Relaxed structures: amorphous Si31As19Se37Te13

A learned potential made each cell by melting and quenching, and DFT then relaxed it at 0 K.

A cell of the glass, with its volume free (As18Se36Si30Te13), relaxed in r2SCAN+rVV10:
97
Lattice="14.4389 0 0 0 14.4389 0 0 0 14.4389" pbc="T T T"
Te 7.353 1.348 0.061
Te 0.224 5.531 0.132
Se 5.687 12.185 0.103
Se 10.402 13.524 0.072
Te 1.87 11.396 0.233
Si 5.203 2.439 0.695
Te 12.513 2.122 0.829
Si 10.721 5.03 0.807
Si 8.326 7.681 0.9
Se 10.603 7.323 0.975
Se 4.519 9.07 1.147
Se 12.557 10.539 1.169
Si 7.494 11.263 1.184
Se 3.725 0.78 1.317
As 12.853 4.507 1.747
Si 11.757 12.629 1.698
Si 8.873 13.06 1.732
Si 7.37 5.138 1.872
Si 0.035 11.542 1.943
Si 5.285 13.611 1.862
Se 3.89 5.621 2.037
Se 13.731 13.709 2.052
As 7.336 0.313 2.471
Te 9.378 3.769 2.521
As 5.487 3.898 2.612
Si 5.08 7.454 2.661
As 7.439 7.2 3.071
Si 4.874 10.21 3.117
Se 0.032 7.511 3.15
Se 7.14 10.629 3.339
Se 10.31 12.656 3.47
Te 3.871 12.438 3.634
Se 0.604 11.029 4.115
Si 13.769 9.194 4.545
Se 11.474 9.306 4.488
Se 4.336 8.553 4.581
As 1.291 2.096 4.874
Si 0.266 6.607 5.242
Te 4.993 1.304 5.26
Te 13.84 0.487 5.515
Se 13.096 5.01 5.522
Se 2.164 5.506 5.839
Si 0.543 3.906 6.17
Se 9.556 5.82 6.332
Se 7.594 13.369 6.334
As 8.412 9.35 6.362
Se 8.733 2.26 6.614
Se 0.073 8.456 6.568
Si 10.791 9.956 6.595
As 3.049 2.172 6.741
Si 6.813 1.011 6.972
Se 6.055 4.683 7.507
Si 8.319 4.305 7.564
Te 11.363 12.195 7.574
Te 12.646 1.726 7.755
Si 9.335 7.618 7.796
As 2.24 0.222 8.009
Se 4.651 7.992 8.19
Si 6.921 12.439 8.303
As 14.401 3.487 8.425
Se 7.554 10.245 8.436
As 11.399 8.671 8.488
Se 4.667 12.195 8.607
Si 6.065 6.412 9.031
As 6.163 1.28 9.274
Si 1.408 1.948 9.432
Si 4.194 14.319 9.388
As 10.363 10.763 9.593
Si 9.099 4.862 9.707
Te 11.606 5.197 9.735
Se 0.161 10.439 9.683
Se 1.446 6.837 9.838
As 8.187 7.084 9.812
Se 3.133 3.295 10.159
Si 3.608 7.538 10.168
Te 7.816 13.891 10.162
Si 1.105 8.793 10.953
Se 5.045 6.025 11.054
As 1.457 13.327 11.143
Si 0.382 1.002 11.344
Se 12.499 1.136 11.414
Se 3.261 9.288 11.575
Te 8.618 3.387 11.696
Se 11.521 11.373 11.684
Si 13.681 10.767 11.77
As 3.721 14.224 11.772
Se 11.273 6.378 11.997
Si 3.19 2.132 12.128
As 0.109 4.088 12.441
Se 14.083 8.699 12.685
Si 12.485 2.943 12.864
Si 10.635 4.396 12.953
As 0.145 12.574 13.102
As 1.16 2.02 13.32
Se 4.557 3.584 13.297
Se 7.349 5.982 14.146
Se 8.349 9.689 14.205

A cell of the glass, with its volume free (As20Se38Si32Te13), relaxed in r2SCAN+rVV10:
103
Lattice="14.4631 0 0 0 14.4631 0 0 0 14.4631" pbc="T T T"
As 6.102 13.297 0.088
Se 14.245 13.416 0.203
Se 8.881 1.271 0.252
Se 12.376 2.212 0.282
As 9.968 5.372 0.287
Si 2.045 13.889 0.458
As 4.712 6.117 0.619
Se 5.973 9.648 0.677
Si 2.29 8.466 0.769
Se 9.853 9.24 0.935
Si 3.279 2.832 1.107
Si 2.769 11.735 1.108
Si 5.118 0.612 1.338
Si 10.825 0.999 1.401
As 13.459 9.508 1.41
Si 5.117 11.633 1.453
Si 7.794 14.182 1.545
Te 14.22 5.728 1.661
Si 4.419 8.277 1.665
As 11.327 13.119 1.679
Te 7.986 6.227 1.798
As 2.929 0.749 2.25
As 0.654 8.053 2.54
Si 11.465 8.83 2.511
Te 3.705 4.788 2.66
Se 9.126 12.719 2.665
Se 6.543 0.773 3.137
Se 1.826 11.137 3.134
Se 14.181 0.099 3.437
Te 8.189 4.039 3.415
Se 11.276 6.767 3.554
As 10.611 1.51 3.734
Se 5.413 11.975 3.708
Si 14.282 4.721 3.936
Se 4.421 8.296 3.959
As 11.969 13.817 3.997
Si 3.765 10.493 4.216
Se 1.401 3.088 4.33
As 12.369 3.155 4.425
Se 11.178 10.157 4.368
Si 14.157 1.699 5.021
Si 10.522 8.129 5.227
Se 8.254 8.303 5.536
Si 9.177 4.562 5.707
Se 14.46 6.203 5.666
Se 5.039 1.69 6.332
Te 5.605 5.611 6.298
As 1.977 0.11 6.44
Se 1.173 9.598 6.431
As 11.364 3.851 6.512
Si 3.242 10.601 6.478
Se 8.331 2.597 6.559
Si 7.975 6.353 6.722
Si 12.684 5.755 7.05
Si 6.291 3.371 7.222
Se 11.396 7.636 7.276
Te 14.109 0.925 7.377
Te 7.778 12.222 7.538
As 5.085 9.456 7.561
As 3.231 12.704 7.57
Si 3.193 1.798 7.667
Se 2.331 3.919 7.692
Se 13.049 11.971 7.907
Si 0.365 10.588 8.326
As 3.307 8.204 8.84
Se 8.264 6.702 8.976
As 5.805 13.196 9.008
Se 6.398 3.346 9.496
Te 12.971 4.932 9.474
Se 10.374 9.91 9.546
Si 5.301 10.832 9.524
As 1.948 11.888 9.527
Si 8.586 11.284 9.732
Se 3.495 0.984 9.76
Si 2.818 4.66 9.825
Se 13.855 9.104 9.761
Si 12.403 10.899 9.818
Si 6.521 5.591 10.01
Te 10.812 14.447 10.009
As 4.314 6.484 10.34
Te 0.812 5.967 10.64
As 3.286 10.059 10.565
Se 7.016 9.944 10.761
Si 8.865 13.181 11.013
Se 6.856 14.188 11.046
As 3.709 2.884 11.219
Te 10.205 3.491 11.321
Te 14.145 1.61 11.375
Se 13.174 11.788 11.777
Se 9.967 7.531 11.904
Si 11.667 13.465 12.163
Se 6.903 5.588 12.271
Si 9.224 5.376 12.445
Si 1.935 1.891 12.456
Se 2.903 14.271 12.856
Se 9.756 12.503 13.025
Si 13.091 0.5 13.383
Te 13.102 8.156 13.673
Se 2.699 6.779 13.766
Si 10.68 7.56 14.038
Se 1.937 10.355 13.959
Se 1.465 3.242 14.234
Se 5.248 2.473 14.458

A cell of the glass, with its volume free (As18Se36Si30Te13), relaxed in r2SCAN+rVV10:
97
Lattice="14.41 0 0 0 14.41 0 0 0 14.41" pbc="T T T"
Se 6.422 8.799 0.036
Se 9.629 10.511 0.038
Si 6.682 3.784 0.144
Se 9.267 14.245 0.247
Si 12.196 6.851 0.436
Te 3.092 10.306 0.501
Se 8.871 4.29 0.71
As 6.503 1.515 0.906
Si 4.202 1.269 1.299
Se 3.122 3.32 1.32
Se 5.691 5.501 1.259
Se 12.266 12.825 1.341
Te 14.237 1.496 1.395
Si 5.373 10.073 1.624
Se 12.436 8.77 1.681
Se 6.611 11.954 1.93
Si 10.588 14.179 2.105
Se 11.944 5.359 2.171
Si 7.7 5.458 2.335
Se 11.009 1.883 2.881
Se 8.674 7.504 2.852
Si 12.917 7.159 3.225
Si 3.526 0.261 3.294
As 7.212 1.957 3.288
Si 1.413 1.433 3.414
Se 0.78 7.144 3.602
Te 2.883 12.339 3.627
As 5.035 9.318 3.897
Se 9.567 13.333 3.975
Si 9.359 1.159 4.345
As 7.17 4.235 4.283
As 5.996 11.664 4.27
Si 7.275 8.573 4.357
Se 1.163 3.437 4.549
Te 4.174 5.86 4.456
Te 5.319 1.089 4.903
Te 14.195 14.381 4.916
As 8.29 10.581 5.001
As 9.467 4.203 5.327
Te 12.071 7.538 5.534
Si 0.178 7.677 5.744
Si 0.221 2.219 6.21
As 9.157 2.018 6.41
As 7.292 7.337 6.438
Te 1.055 9.969 6.407
Si 5.199 6.214 6.59
Si 8.194 5.193 7.042
As 1.227 13.501 6.995
Se 12.855 3.264 7.114
Se 0.91 6.091 7.248
Si 7.56 10.739 7.236
As 1.891 1.436 7.698
Se 6.126 4.36 7.659
Se 4.33 7.967 7.804
Se 5.438 11.576 7.801
Se 8.772 12.488 8.124
Se 6.154 0.881 8.404
As 13.542 13.711 8.401
As 7.564 8.681 8.497
Si 2.335 7.288 8.582
Te 10.133 8.233 8.657
Si 1.125 9.295 8.857
Si 6.71 13.134 8.888
Te 9.637 5.574 9.099
Si 13.132 2.696 9.346
Se 13.52 8.484 9.604
As 0.427 1.022 9.667
Se 11.136 1.827 10.013
Se 2.623 5.642 10.143
Te 2.004 11.284 10.197
Si 14.063 12.249 10.213
As 13.078 4.791 10.52
Si 6.33 1.092 10.663
Si 12.904 10.323 10.801
As 10.578 10.712 10.832
Se 6.39 5.774 11.225
Se 4.561 8.853 11.214
Se 6.55 13.273 11.194
Se 8.059 2.402 11.423
Si 4.257 6.604 11.445
Se 4.61 2.344 11.496
As 11.009 3.755 11.499
As 11.055 13.002 11.823
Se 13.451 13.504 12.035
Si 6.324 3.703 12.206
Se 1.381 3 12.373
Si 13.882 4.237 12.688
Si 10.979 9.55 12.883
Te 10.34 7.087 13.111
Se 13.25 9.946 13.055
Se 3.447 6.51 13.548
Si 4.348 8.643 13.518
Se 12.132 3.1 13.59
Te 0.052 6.398 13.838
Se 3.077 0.175 14.025
Si 10.66 12.518 14.136
Si 1.792 2.031 14.386

A cell of the glass, with its volume free (As20Se38Si32Te13), relaxed in r2SCAN+rVV10:
103
Lattice="14.6847 0 0 0 14.6847 0 0 0 14.6847" pbc="T T T"
Si 6.913 4.996 0.012
Si 12.76 10.797 0.213
Si 2.148 1.04 0.455
Se 9.097 5.091 0.681
Se 0.775 8.411 0.724
Te 1.093 3.302 0.767
Si 9.278 10.347 0.897
Se 11.727 7.2 1.112
As 5.448 2.127 1.258
As 13.008 0.378 1.352
Si 13.263 8.822 1.434
Te 10.986 12.131 1.444
Se 5.317 4.505 1.546
Se 4.728 9.745 1.609
Se 6.576 13.026 2.135
Se 2.843 14.578 2.303
Te 0.617 11.817 2.572
Si 6.384 10.871 2.738
Si 0.904 9.32 2.829
Se 8.359 9.818 2.965
Si 4.047 1.644 3.162
Si 0.708 2.915 3.21
As 14.486 0.703 3.364
Te 10.154 2.993 3.366
Se 13.582 8.697 3.713
Si 4.516 8.867 3.698
Se 13.961 4.52 3.956
Se 9.67 6.928 4.096
As 2.802 3.394 4.24
Se 5.633 6.977 4.212
Se 2.406 8.259 4.225
As 3.538 12.222 4.259
Se 5.569 0.76 4.662
Si 12.254 3.188 4.729
Se 5.434 10.712 4.941
Si 9.699 4.839 5.046
Se 13.001 1.081 5.19
Si 7.72 7.131 5.261
Se 1.853 11.361 5.738
Si 4.071 14.081 5.723
As 1.9 0.292 5.765
As 7.498 4.844 5.943
Se 11.456 4.439 6.475
Se 7.677 9.068 6.461
As 2.199 2.622 6.568
Si 1.443 13.129 7.193
Te 10.362 14.064 7.248
Se 2.411 6.085 7.452
Se 13.938 12.683 7.545
Te 4.551 2.794 7.707
Se 4.987 13.582 7.755
Si 7.826 5.625 8.139
Se 10.846 10.266 8.129
As 12.104 1.108 8.16
Se 9.84 6.758 8.335
Si 9.007 8.902 8.4
As 5.824 6.858 8.494
Si 4.163 5.12 8.633
Si 3.076 12.732 8.803
Te 14.595 8.749 8.966
Si 10.264 12.302 9.097
Si 0.956 6.484 9.18
Se 3.614 10.555 9.168
Te 13.93 4.597 9.297
Si 13.437 14.157 9.275
Se 7.891 3.787 9.498
As 0.88 0.722 9.608
Se 7.821 9.316 10.192
Te 7.97 12.232 10.184
Te 8.28 0.385 10.305
Se 11.542 2.162 10.271
Si 1.697 9.944 10.315
Se 4.652 0.533 10.761
As 11.889 12.986 10.762
As 2.413 13.782 10.845
As 3.969 4.979 11.002
As 5.758 6.77 10.966
Se 0.599 11.708 11.142
Si 10.581 0.298 11.234
Si 2.147 6.477 11.19
Si 7.457 5.104 11.322
Si 14.305 3.981 11.723
As 0.904 1.908 11.807
Se 9.433 6.196 11.772
Se 2.634 8.578 11.94
As 13.924 0.31 12.545
Se 0.704 5.694 12.788
Te 11.756 9.731 12.797
Se 6.845 3.548 12.91
Si 4.948 14.676 12.908
Te 12.297 3.97 13.288
Se 10.426 0.582 13.542
Te 4.134 12.348 13.584
Se 7.135 14.518 13.637
Si 12.457 1.559 13.94
As 3.969 1.907 13.928
Si 8.867 6.834 13.866
Se 7.703 10.763 13.95
Se 6.61 7.203 14.169
Si 10.353 8.532 14.515
As 0.367 11.665 14.627
Si 6.443 12.582 14.56
As 0.196 14.23 14.669

A cell of the glass, with its volume free (As18Se36Si30Te13), relaxed in r2SCAN+rVV10:
97
Lattice="14.1985 0 0 0 14.1985 0 0 0 14.1985" pbc="T T T"
As 3.416 4.118 0.203
Si 11.98 8.868 0.208
Te 13.227 11.197 0.234
Se 7.035 14.132 0.233
Si 1.205 3.23 0.317
Si 4.804 0.51 0.457
Se 13.725 7.458 0.69
Se 6.417 10.699 0.67
Se 11.131 1.477 0.847
Si 4.196 11.317 0.839
Si 4.126 7.898 1.389
Si 10.882 11.388 1.382
Si 4.755 2.632 1.524
Se 6.839 3.599 1.586
Si 11.723 3.571 1.608
Te 2.663 5.915 1.931
Se 10.567 9.223 1.983
Se 4.113 13.24 2.059
Si 13.989 3.316 2.243
As 2.879 9.813 2.153
Se 6.136 7.65 2.355
Si 11.663 0.824 2.981
As 14.085 1.025 3.044
Te 10.766 12.697 3.474
Se 3.95 2.116 3.61
As 10.383 4.084 3.559
Te 6.429 5.19 3.558
As 0.223 4.95 3.924
As 4.458 10.047 4.06
Se 11.96 7.293 4.381
Se 10.331 1.873 4.492
Te 7.004 13.678 4.546
Si 12.196 5.033 4.81
Si 5.789 1.656 4.996
As 3.589 12.115 5.08
Se 13.975 11.795 5.212
As 3.404 8.175 5.308
Se 0.402 1.359 5.381
Se 7.224 3.305 5.39
Si 1.037 3.565 5.649
Se 9.939 10.055 5.914
Te 3.45 4.181 6.245
Si 10.737 7.927 6.183
Si 1.744 11.36 6.317
Se 9.022 6.47 6.484
As 1.65 9.055 6.861
Se 6.443 10.075 6.858
Se 4.801 1.067 6.993
Si 5.002 11.854 6.989
Se 11.879 4.555 7.061
As 12.605 12.388 7.107
Si 4.811 8.511 7.208
As 6.594 13.613 7.163
Si 14.048 4.109 7.57
As 6.015 6.474 7.623
Si 11.387 10.423 7.643
Se 12.148 8.29 7.964
As 1.987 12.912 8.093
Se 10.546 0.742 8.207
As 8.096 7.61 8.421
Se 0.152 2.069 8.624
Si 3.119 4.609 8.752
As 3.177 9.176 8.835
Se 7.629 2.791 8.908
Si 14.098 12.318 9.008
Te 0.925 5.829 9.054
As 3.824 11.58 9.065
Si 12.351 1.438 9.431
Se 10.227 11.209 9.483
Si 9.504 1.882 9.911
Te 4.939 5.919 9.915
Te 3.316 2.472 10.106
Se 8.798 6.228 10.285
Si 5.856 2.253 10.352
Te 14.123 10.188 10.36
Se 11.357 3.139 10.574
Se 13.37 13.863 10.611
Se 5.952 14.152 10.722
Te 7.128 9.766 11.088
Si 11.732 10.574 11.102
Se 12.425 6.906 11.408
Se 9.391 0.552 11.791
Si 8.797 7.98 11.781
Si 11.07 8.594 12.219
Si 7.234 0.848 12.403
Se 6.527 3.019 12.411
As 11.703 12.475 12.607
As 3.411 0.235 12.689
Se 0.308 4.399 12.694
Te 3.146 11.818 12.787
Se 4.188 8.119 13.265
Si 12.95 5.886 13.392
Si 6.304 8.977 13.358
Se 7.886 7.371 13.797
Se 9.596 11.803 13.762
Te 1.155 0.755 14.021
Se 10.977 5.033 14.194

A cell of the glass, with its volume free (As20Se38Si32Te13), relaxed in r2SCAN+rVV10:
103
Lattice="14.7057 0 0 0 14.7057 0 0 0 14.7057" pbc="T T T"
Se 1.135 12.069 0.111
Te 13.256 0.483 0.205
Te 5.002 4.91 0.195
Si 8.489 14.34 0.171
Se 14.27 4.445 0.576
Se 13.964 8.747 1.168
Se 10.592 10.564 1.461
Te 5.58 11.845 1.581
Se 7.613 3.359 1.845
As 8.184 7.418 1.788
As 5.856 7.925 2.402
Se 4.906 0.729 2.498
Si 12.388 9.668 2.554
As 8.61 14.095 2.561
Si 9.415 9.189 2.907
Si 8.668 1.726 3.053
Si 6.264 13.717 3.105
Te 2.369 9.779 3.218
Se 10.864 2.34 3.337
Si 6.073 10.091 3.324
Se 13.422 11.453 3.545
Se 11.236 8.263 3.983
Te 14.28 3.741 4.161
Se 4.496 3.802 4.169
Se 8.109 10.394 4.38
Si 5.38 1.72 4.478
Si 0.624 10.828 4.7
Te 5.398 7.418 4.968
As 4.37 9.84 5.011
As 7.681 2.125 5.137
Se 1.349 12.919 5.316
Se 12.786 0.14 5.422
Se 5.861 13.329 5.403
Si 10.879 1.428 5.452
Se 1.61 7.078 5.509
As 1.155 2.226 5.631
As 8.922 0.06 5.832
As 4.105 0.357 5.924
Si 3.098 3.552 5.971
Si 13.268 4.2 6.427
As 13.01 6.532 6.837
Se 9.607 4.834 6.909
As 3.007 5.698 6.927
As 14.546 10.093 6.857
Si 11.221 3.204 6.956
Se 11.288 11.869 7.27
Si 1.126 8.196 7.442
Si 0.981 12.118 7.434
Si 12.415 13.855 7.442
Si 4.265 2.169 7.557
As 0.072 2.948 7.771
Te 9.523 8.511 7.865
Se 6.395 2.846 7.973
Si 10.92 6.412 7.98
Se 8.815 0.329 8.244
Si 1.24 4.946 8.348
Se 14.379 13.612 8.611
Se 3.054 8.361 8.719
As 14.467 6.789 8.817
Te 3.131 12.268 8.76
Si 11.008 0.367 8.867
Se 11.598 2.554 9.165
Se 3.012 1.883 9.478
Si 10.958 11.759 9.562
Se 4.501 5.502 9.832
Si 6.125 3.944 9.943
Si 2.641 4.142 10.04
Se 8.106 5.022 10.076
Si 2.768 10.134 10.098
Te 8.504 11.503 10.068
Se 11.19 6.286 10.252
As 12.165 9.794 10.303
As 10.066 8.474 10.463
As 11.357 13.767 10.851
Se 6.208 8.965 11.094
Se 0.845 10.26 11.339
As 8.927 13.645 11.545
Se 5.788 2.466 11.614
Se 0.686 13.813 11.833
Si 4.268 9.923 11.901
Se 1.931 4.397 12.214
As 1.098 2.178 12.418
As 8.079 5.599 12.398
Se 12.352 3.646 12.473
Se 4.088 12.159 12.503
Se 14.267 7.116 12.645
Si 1.759 11.975 12.596
Si 6.489 7.38 12.764
Te 12.104 10.51 12.84
As 4.254 6.584 13.023
Si 6.595 3.903 13.194
Si 13.013 5.479 13.661
Se 9.195 12.532 13.701
Si 13.94 2.692 13.844
Si 12.816 8.345 13.908
Te 3.506 8.87 14.06
Si 0.735 14.207 14.105
Se 6.435 0.348 14.2
Se 9.728 1.483 14.188
Se 11.211 6.744 14.299
Te 2.522 1.256 14.438
Te 7.736 8.892 14.361
Si 7.622 2.313 14.53
